Relaxed structures: amorphous Ti0.7Sr0.3O1.7 on 4H-SiC

The learned potential PET-MAD made the insulator by melting and quenching. DFT then relaxed each cell, the stacks only partly.

A periodic stack with two interfaces, and hydrogen caps where the channel is cut (C120H24O73Si120Sr11Ti25), relaxed in r2SCAN:
373
Lattice="9.2284 5.328 0 -9.2284 5.328 0 0 0 44.842" pbc="T T T"
Si 0.003 0.005 0.037
Si -1.553 2.659 0.038
Si -6.149 5.348 0.009
Si -1.551 8 0.035
Si 1.564 7.983 0.033
Si 1.548 2.681 0.06
Si 0.001 5.306 0.067
C -3.096 1.788 0.607
C 0.005 1.777 0.646
C 3.098 1.799 0.599
C -7.688 4.442 0.615
C -1.543 4.436 0.619
C 4.634 4.445 0.576
C -4.614 4.452 0.567
C 7.697 4.451 0.617
C -3.074 7.12 0.624
C 0.002 7.099 0.63
C 3.084 7.106 0.618
C 1.534 4.437 0.651
Si 0 1.775 2.529
Si 3.087 1.782 2.503
Si -7.688 4.438 2.518
Si -4.614 4.44 2.477
Si -1.542 4.437 2.511
Si 1.537 4.438 2.527
Si 4.621 4.44 2.483
Si 7.689 4.442 2.518
Si -3.08 7.107 2.502
Si 0 7.099 2.524
Si 3.082 7.105 2.497
Si 6.141 7.106 2.498
C -1.538 0.888 3.142
C 1.538 0.888 3.142
C -6.152 3.552 3.142
C -3.076 3.552 3.142
C 0 3.552 3.142
C 3.076 3.552 3.142
C 6.152 3.552 3.142
C -4.614 6.216 3.142
C -1.538 6.216 3.142
C 1.538 6.216 3.142
C 4.614 6.216 3.142
C 0 8.88 3.142
Si -1.538 0.888 5.036
Si 1.538 0.888 5.036
Si -6.152 3.552 5.036
Si -3.076 3.552 5.036
Si 0 3.552 5.036
Si 3.076 3.552 5.036
Si 6.152 3.552 5.036
Si -4.614 6.216 5.036
Si -1.538 6.216 5.036
Si 1.538 6.216 5.036
Si 4.614 6.216 5.036
Si 0 8.88 5.036
C -3.076 1.776 5.666
C 0 1.776 5.666
C 3.076 1.776 5.666
C -7.69 4.44 5.666
C -4.614 4.44 5.666
C -1.538 4.44 5.666
C 1.538 4.44 5.666
C 4.614 4.44 5.666
C 7.69 4.44 5.666
C -3.076 7.104 5.666
C 0 7.104 5.666
C 3.076 7.104 5.666
Si -3.076 1.776 7.554
Si 0 1.776 7.554
Si 3.076 1.776 7.554
Si -7.69 4.44 7.554
Si -4.614 4.44 7.554
Si -1.538 4.44 7.554
Si 1.538 4.44 7.554
Si 4.614 4.44 7.554
Si 7.69 4.44 7.554
Si -3.076 7.104 7.554
Si 0 7.104 7.554
Si 3.076 7.104 7.554
C 0 0 8.178
C -4.614 2.664 8.178
C -1.538 2.664 8.178
C 1.538 2.664 8.178
C 4.614 2.664 8.178
C -6.152 5.328 8.178
C -3.076 5.328 8.178
C 0 5.328 8.178
C 3.076 5.328 8.178
C 6.152 5.328 8.178
C -1.538 7.992 8.178
C 1.538 7.992 8.178
Si 0 0 10.071
Si -4.614 2.664 10.071
Si -1.538 2.664 10.071
Si 1.538 2.664 10.071
Si 4.614 2.664 10.071
Si -6.152 5.328 10.071
Si -3.076 5.328 10.071
Si 0 5.328 10.071
Si 3.076 5.328 10.071
Si 6.152 5.328 10.071
Si -1.538 7.992 10.071
Si 1.538 7.992 10.071
C -3.076 1.776 10.702
C 0 1.776 10.702
C 3.076 1.776 10.702
C -7.69 4.44 10.702
C -4.614 4.44 10.702
C -1.538 4.44 10.702
C 1.538 4.44 10.702
C 4.614 4.44 10.702
C 7.69 4.44 10.702
C -3.076 7.104 10.702
C 0 7.104 10.702
C 3.076 7.104 10.702
H -3.076 1.776 11.772
H 0 1.776 11.772
H 3.076 1.776 11.772
H -7.69 4.44 11.772
H -4.614 4.44 11.772
H -1.538 4.44 11.772
H 1.538 4.44 11.772
H 4.614 4.44 11.772
H 7.69 4.44 11.772
H -3.076 7.104 11.772
H 0 7.104 11.772
H 3.076 7.104 11.772
H -3.076 1.776 15.632
H 0 1.776 15.632
H 3.076 1.776 15.632
H -7.69 4.44 15.632
H -4.614 4.44 15.632
H -1.538 4.44 15.632
H 1.538 4.44 15.632
H 4.614 4.44 15.632
H 7.69 4.44 15.632
H -3.076 7.104 15.632
H 0 7.104 15.632
H 3.076 7.104 15.632
C -3.076 1.776 16.702
C 0 1.776 16.702
C 3.076 1.776 16.702
C -7.69 4.44 16.702
C -4.614 4.44 16.702
C -1.538 4.44 16.702
C 1.538 4.44 16.702
C 4.614 4.44 16.702
C 7.69 4.44 16.702
C -3.076 7.104 16.702
C 0 7.104 16.702
C 3.076 7.104 16.702
Si 0 0 17.333
Si -4.614 2.664 17.333
Si -1.538 2.664 17.333
Si 1.538 2.664 17.333
Si 4.614 2.664 17.333
Si -6.152 5.328 17.333
Si -3.076 5.328 17.333
Si 0 5.328 17.333
Si 3.076 5.328 17.333
Si 6.152 5.328 17.333
Si -1.538 7.992 17.333
Si 1.538 7.992 17.333
C 0 0 19.227
C -4.614 2.664 19.227
C -1.538 2.664 19.227
C 1.538 2.664 19.227
C 4.614 2.664 19.227
C -6.152 5.328 19.227
C -3.076 5.328 19.227
C 0 5.328 19.227
C 3.076 5.328 19.227
C 6.152 5.328 19.227
C -1.538 7.992 19.227
C 1.538 7.992 19.227
Si -3.076 1.776 19.85
Si 0 1.776 19.85
Si 3.076 1.776 19.85
Si -7.69 4.44 19.85
Si -4.614 4.44 19.85
Si -1.538 4.44 19.85
Si 1.538 4.44 19.85
Si 4.614 4.44 19.85
Si 7.69 4.44 19.85
Si -3.076 7.104 19.85
Si 0 7.104 19.85
Si 3.076 7.104 19.85
C -3.076 1.776 21.738
C 0 1.776 21.738
C 3.076 1.776 21.738
C -7.69 4.44 21.738
C -4.614 4.44 21.738
C -1.538 4.44 21.738
C 1.538 4.44 21.738
C 4.614 4.44 21.738
C 7.69 4.44 21.738
C -3.076 7.104 21.738
C 0 7.104 21.738
C 3.076 7.104 21.738
Si -1.538 0.888 22.369
Si 1.538 0.888 22.369
Si -6.152 3.552 22.369
Si -3.076 3.552 22.369
Si 0 3.552 22.369
Si 3.076 3.552 22.369
Si 6.152 3.552 22.369
Si -4.614 6.216 22.369
Si -1.538 6.216 22.369
Si 1.538 6.216 22.369
Si 4.614 6.216 22.369
Si 0 8.88 22.369
C -1.538 0.888 24.262
C 1.538 0.888 24.262
C -6.152 3.552 24.262
C -3.076 3.552 24.262
C 0 3.552 24.262
C 3.076 3.552 24.262
C 6.152 3.552 24.262
C -4.614 6.216 24.262
C -1.538 6.216 24.262
C 1.538 6.216 24.262
C 4.614 6.216 24.262
C 0 8.88 24.262
Si -3.079 1.778 24.905
Si 0.001 1.775 24.879
Si 3.072 1.776 24.883
Si -4.613 4.445 24.884
Si -1.541 4.44 24.901
Si 1.537 4.437 24.903
Si 4.616 4.435 24.914
Si 7.69 4.44 24.888
Si -3.074 7.101 24.89
Si 0.004 7.092 24.915
Si 3.071 7.099 24.889
Si 1.54 9.765 24.881
C -3.089 1.786 26.827
C -0.002 1.77 26.758
C 3.062 1.773 26.761
C -1.548 4.433 26.797
C 1.537 4.424 26.803
C 4.62 4.42 26.845
C -4.616 4.455 26.763
C -3.066 7.098 26.771
C 0.009 7.073 26.847
C 3.062 7.084 26.76
C -1.534 9.768 26.793
C 1.541 9.756 26.765
Si 1.534 2.645 27.403
Si -1.524 2.662 27.405
Si -9.202 5.333 27.357
Si -6.159 5.33 27.35
Si -3.08 5.331 27.427
Si 3.068 5.319 27.416
Si 6.149 5.338 27.422
Si -4.62 7.937 27.435
Si -1.536 7.971 27.374
Si 1.555 7.984 27.442
Si 4.563 8.012 27.385
Si -0.006 5.272 27.471
O 1.423 2.55 29.049
O -9.193 5.322 29.038
O -6.202 5.346 29.023
O -4.645 7.662 29.025
O -1.506 8.075 29.046
O 4.396 8.107 28.985
O -1.398 2.675 29.054
O -0.047 5.064 29.109
O 3.036 5.312 29.056
O -3.139 5.41 29.073
O 6.311 5.371 29.096
O 1.655 8.084 29.065
Ti -1.468 9.763 29.797
Ti -4.526 6.132 30.186
Ti -0.095 3.418 30.252
Ti -7.575 6.257 30.347
Ti 2.974 8.803 30.273
Sr -3.239 2.265 30.651
Ti 2.878 5.409 30.84
Sr -1.187 6.433 30.938
O -4.801 4.421 31.024
O 0.333 1.806 31.208
O -7.493 4.609 31.18
O -6.103 6.962 31.264
O 3.315 7.191 31.277
O 1.226 4.636 31.426
O -1.404 3.882 31.489
O -3.552 7.057 31.464
O -1.584 9.532 31.496
O 4.134 4.398 31.551
Ti 4.451 2.713 32.462
O -0.399 7.651 32.956
O -2.919 2.019 33.129
Ti 1.24 4.487 33.385
Ti -1.813 3.407 33.453
O 1.848 6.273 33.481
Ti -1.591 8.997 33.453
O 0.013 3.075 33.627
O 2.691 3.539 33.644
O 5.821 3.451 33.592
Sr 1.429 1.093 33.683
O -2.875 4.872 33.681
Sr 3.816 7.573 33.775
O -5.103 6.791 33.865
O 8.013 5.363 33.98
Ti 0.47 7.011 34.597
O -0.097 5.351 34.781
Ti -4.157 5.523 34.793
Ti 6.795 6.388 35.063
O -5.406 4.268 35.312
O -0.948 8.269 35.275
O -2.041 2.797 35.391
O 5.059 6.181 35.437
O 1.08 10.021 35.448
Sr 4.091 3.552 35.695
O 1.752 7.301 36.005
O 2.582 1.537 36.219
O -3.396 5.953 36.334
Ti -0.386 9.555 36.547
O 7.494 5.452 36.625
Ti -6.757 5.225 36.653
Sr -1.146 4.621 36.944
O 2.338 4.525 37.094
Sr -4.497 2.809 37.242
Ti 1.981 6.202 37.545
O -8.239 4.957 37.926
O -4.384 8.076 37.893
O -5.361 5.053 37.993
O -0.974 8.558 38.066
O 0.312 6.13 38.298
Ti -4.038 6.374 38.3
O -2.517 3.16 38.446
O 3.342 6.734 38.607
O 0.113 2.214 38.737
O -2.284 6.007 38.731
Sr 6.3 4.572 38.87
Sr 2.645 3.089 39.099
Ti -0.966 7.19 39.281
Ti 0.458 0.555 39.456
Ti -1.456 2.719 39.766
O -4.528 6.595 40.239
O 8.173 5.375 40.26
O 4.59 4.048 40.548
O -2.254 8.04 40.467
O -7.286 5.896 40.559
O -1.207 4.219 40.748
O 0.265 7.201 40.761
O -2.809 1.853 40.869
O 1.554 4.336 40.872
O -0.021 2.001 41.296
Ti -3.889 7.959 41.321
Sr 3.647 6.234 41.372
Sr -3.893 4.311 41.515
Ti 0.301 3.848 41.887
Ti -1.689 1.056 42.107
Ti 1.497 0.949 42.3
Ti -0.007 7.163 42.488
O -4.492 7.966 43.113
O 4.529 7.994 43.105
O 0.026 0.121 43.174
O -1.499 2.567 43.227
O 1.474 2.631 43.215
O 2.955 5.244 43.235
O 0.022 5.35 43.205
O -2.981 5.447 43.186
O 6.388 5.444 43.166
O -6.37 5.47 43.195
O 1.453 7.948 43.212
O -1.44 8.008 43.221
Si -4.578 8.005 44.746
Si 4.589 7.999 44.715
Si 3.071 5.324 44.799
Si -3.065 5.36 44.77
Si 6.163 5.351 44.827

A periodic stack with two interfaces, and hydrogen caps where the channel is cut (C120H24O73Si120Sr11Ti25), relaxed in r2SCAN:
373
Lattice="9.2284 5.328 0 -9.2284 5.328 0 0 0 46.0152" pbc="T T T"
Si -6.131 5.323 0.021
Si -1.56 7.979 0.046
Si 1.482 8.032 0.007
Si -0.004 0.013 0.055
Si -1.534 2.633 0.088
Si 6.172 5.343 0.082
Si 4.602 7.981 0.056
C 3.059 1.783 0.564
C -1.513 4.443 0.578
C 4.629 4.432 0.594
C -7.681 4.467 0.622
C 1.559 4.464 0.626
C -3.103 7.079 0.562
C 3.041 7.114 0.583
C -0.001 1.768 0.678
C -4.609 4.435 0.652
C -0.017 7.127 0.665
C 6.135 7.112 0.68
C -1.532 9.761 0.665
Si 0.004 1.773 2.536
Si 3.074 1.779 2.482
Si -7.688 4.447 2.52
Si -4.612 4.441 2.528
Si -1.531 4.443 2.497
Si 1.545 4.445 2.497
Si 4.614 4.433 2.492
Si -3.085 7.097 2.487
Si 0 7.105 2.525
Si 3.065 7.102 2.496
Si 6.147 7.105 2.545
Si -1.536 9.765 2.535
C -1.538 0.888 3.142
C 1.538 0.888 3.142
C -6.152 3.552 3.142
C -3.076 3.552 3.142
C 0 3.552 3.142
C 3.076 3.552 3.142
C 6.152 3.552 3.142
C -4.614 6.216 3.142
C -1.538 6.216 3.142
C 1.538 6.216 3.142
C 4.614 6.216 3.142
C 0 8.88 3.142
Si -1.538 0.888 5.036
Si 1.538 0.888 5.036
Si -6.152 3.552 5.036
Si -3.076 3.552 5.036
Si 0 3.552 5.036
Si 3.076 3.552 5.036
Si 6.152 3.552 5.036
Si -4.614 6.216 5.036
Si -1.538 6.216 5.036
Si 1.538 6.216 5.036
Si 4.614 6.216 5.036
Si 0 8.88 5.036
C -3.076 1.776 5.666
C 0 1.776 5.666
C 3.076 1.776 5.666
C -7.69 4.44 5.666
C -4.614 4.44 5.666
C -1.538 4.44 5.666
C 1.538 4.44 5.666
C 4.614 4.44 5.666
C 7.69 4.44 5.666
C -3.076 7.104 5.666
C 0 7.104 5.666
C 3.076 7.104 5.666
Si -3.076 1.776 7.554
Si 0 1.776 7.554
Si 3.076 1.776 7.554
Si -7.69 4.44 7.554
Si -4.614 4.44 7.554
Si -1.538 4.44 7.554
Si 1.538 4.44 7.554
Si 4.614 4.44 7.554
Si 7.69 4.44 7.554
Si -3.076 7.104 7.554
Si 0 7.104 7.554
Si 3.076 7.104 7.554
C 0 0 8.178
C -4.614 2.664 8.178
C -1.538 2.664 8.178
C 1.538 2.664 8.178
C 4.614 2.664 8.178
C -6.152 5.328 8.178
C -3.076 5.328 8.178
C 0 5.328 8.178
C 3.076 5.328 8.178
C 6.152 5.328 8.178
C -1.538 7.992 8.178
C 1.538 7.992 8.178
Si 0 0 10.071
Si -4.614 2.664 10.071
Si -1.538 2.664 10.071
Si 1.538 2.664 10.071
Si 4.614 2.664 10.071
Si -6.152 5.328 10.071
Si -3.076 5.328 10.071
Si 0 5.328 10.071
Si 3.076 5.328 10.071
Si 6.152 5.328 10.071
Si -1.538 7.992 10.071
Si 1.538 7.992 10.071
C -3.076 1.776 10.702
C 0 1.776 10.702
C 3.076 1.776 10.702
C -7.69 4.44 10.702
C -4.614 4.44 10.702
C -1.538 4.44 10.702
C 1.538 4.44 10.702
C 4.614 4.44 10.702
C 7.69 4.44 10.702
C -3.076 7.104 10.702
C 0 7.104 10.702
C 3.076 7.104 10.702
H -3.076 1.776 11.772
H 0 1.776 11.772
H 3.076 1.776 11.772
H -7.69 4.44 11.772
H -4.614 4.44 11.772
H -1.538 4.44 11.772
H 1.538 4.44 11.772
H 4.614 4.44 11.772
H 7.69 4.44 11.772
H -3.076 7.104 11.772
H 0 7.104 11.772
H 3.076 7.104 11.772
H -3.076 1.776 15.632
H 0 1.776 15.632
H 3.076 1.776 15.632
H -7.69 4.44 15.632
H -4.614 4.44 15.632
H -1.538 4.44 15.632
H 1.538 4.44 15.632
H 4.614 4.44 15.632
H 7.69 4.44 15.632
H -3.076 7.104 15.632
H 0 7.104 15.632
H 3.076 7.104 15.632
C -3.076 1.776 16.702
C 0 1.776 16.702
C 3.076 1.776 16.702
C -7.69 4.44 16.702
C -4.614 4.44 16.702
C -1.538 4.44 16.702
C 1.538 4.44 16.702
C 4.614 4.44 16.702
C 7.69 4.44 16.702
C -3.076 7.104 16.702
C 0 7.104 16.702
C 3.076 7.104 16.702
Si 0 0 17.333
Si -4.614 2.664 17.333
Si -1.538 2.664 17.333
Si 1.538 2.664 17.333
Si 4.614 2.664 17.333
Si -6.152 5.328 17.333
Si -3.076 5.328 17.333
Si 0 5.328 17.333
Si 3.076 5.328 17.333
Si 6.152 5.328 17.333
Si -1.538 7.992 17.333
Si 1.538 7.992 17.333
C 0 0 19.227
C -4.614 2.664 19.227
C -1.538 2.664 19.227
C 1.538 2.664 19.227
C 4.614 2.664 19.227
C -6.152 5.328 19.227
C -3.076 5.328 19.227
C 0 5.328 19.227
C 3.076 5.328 19.227
C 6.152 5.328 19.227
C -1.538 7.992 19.227
C 1.538 7.992 19.227
Si -3.076 1.776 19.85
Si 0 1.776 19.85
Si 3.076 1.776 19.85
Si -7.69 4.44 19.85
Si -4.614 4.44 19.85
Si -1.538 4.44 19.85
Si 1.538 4.44 19.85
Si 4.614 4.44 19.85
Si 7.69 4.44 19.85
Si -3.076 7.104 19.85
Si 0 7.104 19.85
Si 3.076 7.104 19.85
C -3.076 1.776 21.738
C 0 1.776 21.738
C 3.076 1.776 21.738
C -7.69 4.44 21.738
C -4.614 4.44 21.738
C -1.538 4.44 21.738
C 1.538 4.44 21.738
C 4.614 4.44 21.738
C 7.69 4.44 21.738
C -3.076 7.104 21.738
C 0 7.104 21.738
C 3.076 7.104 21.738
Si -1.538 0.888 22.369
Si 1.538 0.888 22.369
Si -6.152 3.552 22.369
Si -3.076 3.552 22.369
Si 0 3.552 22.369
Si 3.076 3.552 22.369
Si 6.152 3.552 22.369
Si -4.614 6.216 22.369
Si -1.538 6.216 22.369
Si 1.538 6.216 22.369
Si 4.614 6.216 22.369
Si 0 8.88 22.369
C -1.538 0.888 24.262
C 1.538 0.888 24.262
C -6.152 3.552 24.262
C -3.076 3.552 24.262
C 0 3.552 24.262
C 3.076 3.552 24.262
C 6.152 3.552 24.262
C -4.614 6.216 24.262
C -1.538 6.216 24.262
C 1.538 6.216 24.262
C 4.614 6.216 24.262
C 0 8.88 24.262
Si -1.535 9.765 24.842
Si 0.004 1.782 24.87
Si 3.072 1.786 24.928
Si -4.615 4.441 24.875
Si -1.53 4.435 24.892
Si 1.542 4.443 24.926
Si 4.612 4.433 24.902
Si -3.084 7.101 24.875
Si 0.012 7.1 24.867
Si 3.067 7.103 24.916
Si 6.138 7.096 24.908
Si 1.545 9.757 24.874
C -0.001 1.779 26.735
C -4.613 4.456 26.744
C 0.017 7.095 26.738
C -1.512 9.751 26.695
C -1.52 4.416 26.794
C 4.62 4.416 26.784
C 1.55 4.457 26.843
C -3.084 7.087 26.759
C 3.05 7.111 26.826
C 6.109 7.075 26.844
C 1.553 9.752 26.751
C 3.057 1.799 26.887
Si -9.212 5.326 27.268
Si -1.521 7.969 27.26
Si -1.547 2.616 27.373
Si -4.673 2.71 27.413
Si 6.184 5.239 27.367
Si -6.155 5.322 27.387
Si -3.065 5.305 27.359
Si 0.005 5.346 27.418
Si 1.509 7.999 27.446
Si 1.474 2.693 27.483
Si 3.12 5.336 27.52
Si -4.588 7.989 27.461
O -9.136 5.34 28.888
O -1.474 7.915 28.894
O -1.536 2.444 28.996
O -4.817 2.916 29.048
O 6.365 4.93 28.983
O -6.153 5.198 29.014
O -3.02 5.222 28.992
O 1.221 2.78 29.128
O 3.287 5.353 29.108
O -0.038 5.547 29.078
O -4.382 8.021 29.129
O 1.328 8.051 29.15
Ti -0.098 7.115 30.061
Ti -2.896 8.685 30.113
Ti -5.846 3.97 30.335
Ti -0.273 2.692 30.389
Sr 5.713 6.73 30.381
Ti 0.167 10.277 30.601
Ti -2.775 5.127 30.758
Sr 3.099 3.792 30.855
O -1.449 3.871 31.089
O -2.294 6.841 31.084
O -0.939 8.967 31.083
O -0.803 1.041 31.233
O -4.47 4.635 31.298
O 5.577 4.274 31.422
O -7.372 5.016 31.375
O 3.423 7.646 31.402
O 0.231 6.633 31.74
O 1.066 2.733 31.796
O -5.855 7.034 32.558
Ti 1.714 1.287 32.67
O 5.849 7.141 32.889
O -2.423 5.074 33.118
Ti -1.199 6.615 33.06
Ti 3.873 7.259 33.063
Sr 7.237 4.92 33.154
O 3.224 5.559 33.504
O -8.775 5.126 33.711
O -2.269 7.824 33.748
Ti -2.724 3.389 33.886
O 2.29 7.84 34.017
Sr -4.322 6.277 34.163
O -1.108 2.618 34.312
O -4.634 3.289 34.308
O -0.038 6.413 34.462
O 1.581 1.88 34.614
Ti 1.818 6.026 34.675
O -6.21 5.123 35.175
Ti -8.036 5.417 35.277
Ti 0.225 2.837 35.519
O 1.114 4.397 35.48
O -2.731 4.225 35.622
Ti 3.107 8.595 35.594
O 2.486 6.705 36.218
O 1.351 9.173 36.444
O 0.054 1.025 36.494
O -4.926 3.199 37.017
Sr -0.491 5.788 37.051
Ti -3.128 3.513 37.249
O -0.695 3.306 37.251
O -2.648 1.707 37.622
Ti -0.847 1.645 38.059
O -2.757 4.974 38.265
O -0.321 7.799 38.345
Ti 0.96 8.958 38.255
Sr 3.476 6.44 38.47
O 1.305 5.293 38.776
O 0.098 10.418 38.967
O 0.768 2.381 39.33
O 2.395 8.491 39.305
O -4.081 3.242 39.827
O -1.466 1.33 39.866
Ti 0.66 4.201 39.979
Ti -2.888 5.144 40.165
O -3.014 6.838 40.215
Sr -1.586 8.689 40.271
O 4.989 5.64 40.357
Ti 0.531 0.961 40.494
O -1.139 4.594 40.55
Ti 6.055 7.043 40.506
Ti -5.787 4.044 40.704
O -7.02 5.547 40.833
O 1.605 4.259 41.459
O -4.315 4.982 41.647
O 0.039 7.946 41.903
O 0.055 1.554 42.097
O 3.244 8.446 42.122
O -2.779 1.917 42.227
O 7.621 4.648 42.314
Sr 1.828 6.481 42.805
Sr 2.65 1.795 42.901
Sr 4.934 4.563 42.876
Sr -0.575 3.934 42.985
Ti -1.538 0.894 43.341
Ti -0.315 8.812 43.398
Ti -4.626 4.251 43.468
O 4.517 2.668 44.264
O -3.19 5.049 44.318
O -5.965 5.199 44.34
O 3.232 5.365 44.328
O -4.615 2.718 44.412
O 1.299 2.765 44.399
O 9.123 5.292 44.387
O 0.146 5.553 44.387
O -1.562 8.008 44.407
O 1.234 8.221 44.394
O -1.518 2.409 44.481
O 6.358 5.464 44.462
Si 4.592 2.663 45.889
Si 3.097 5.325 45.94
Si 1.489 2.706 45.988
Si -3.071 5.286 45.985
Si 0.052 5.381 45.983
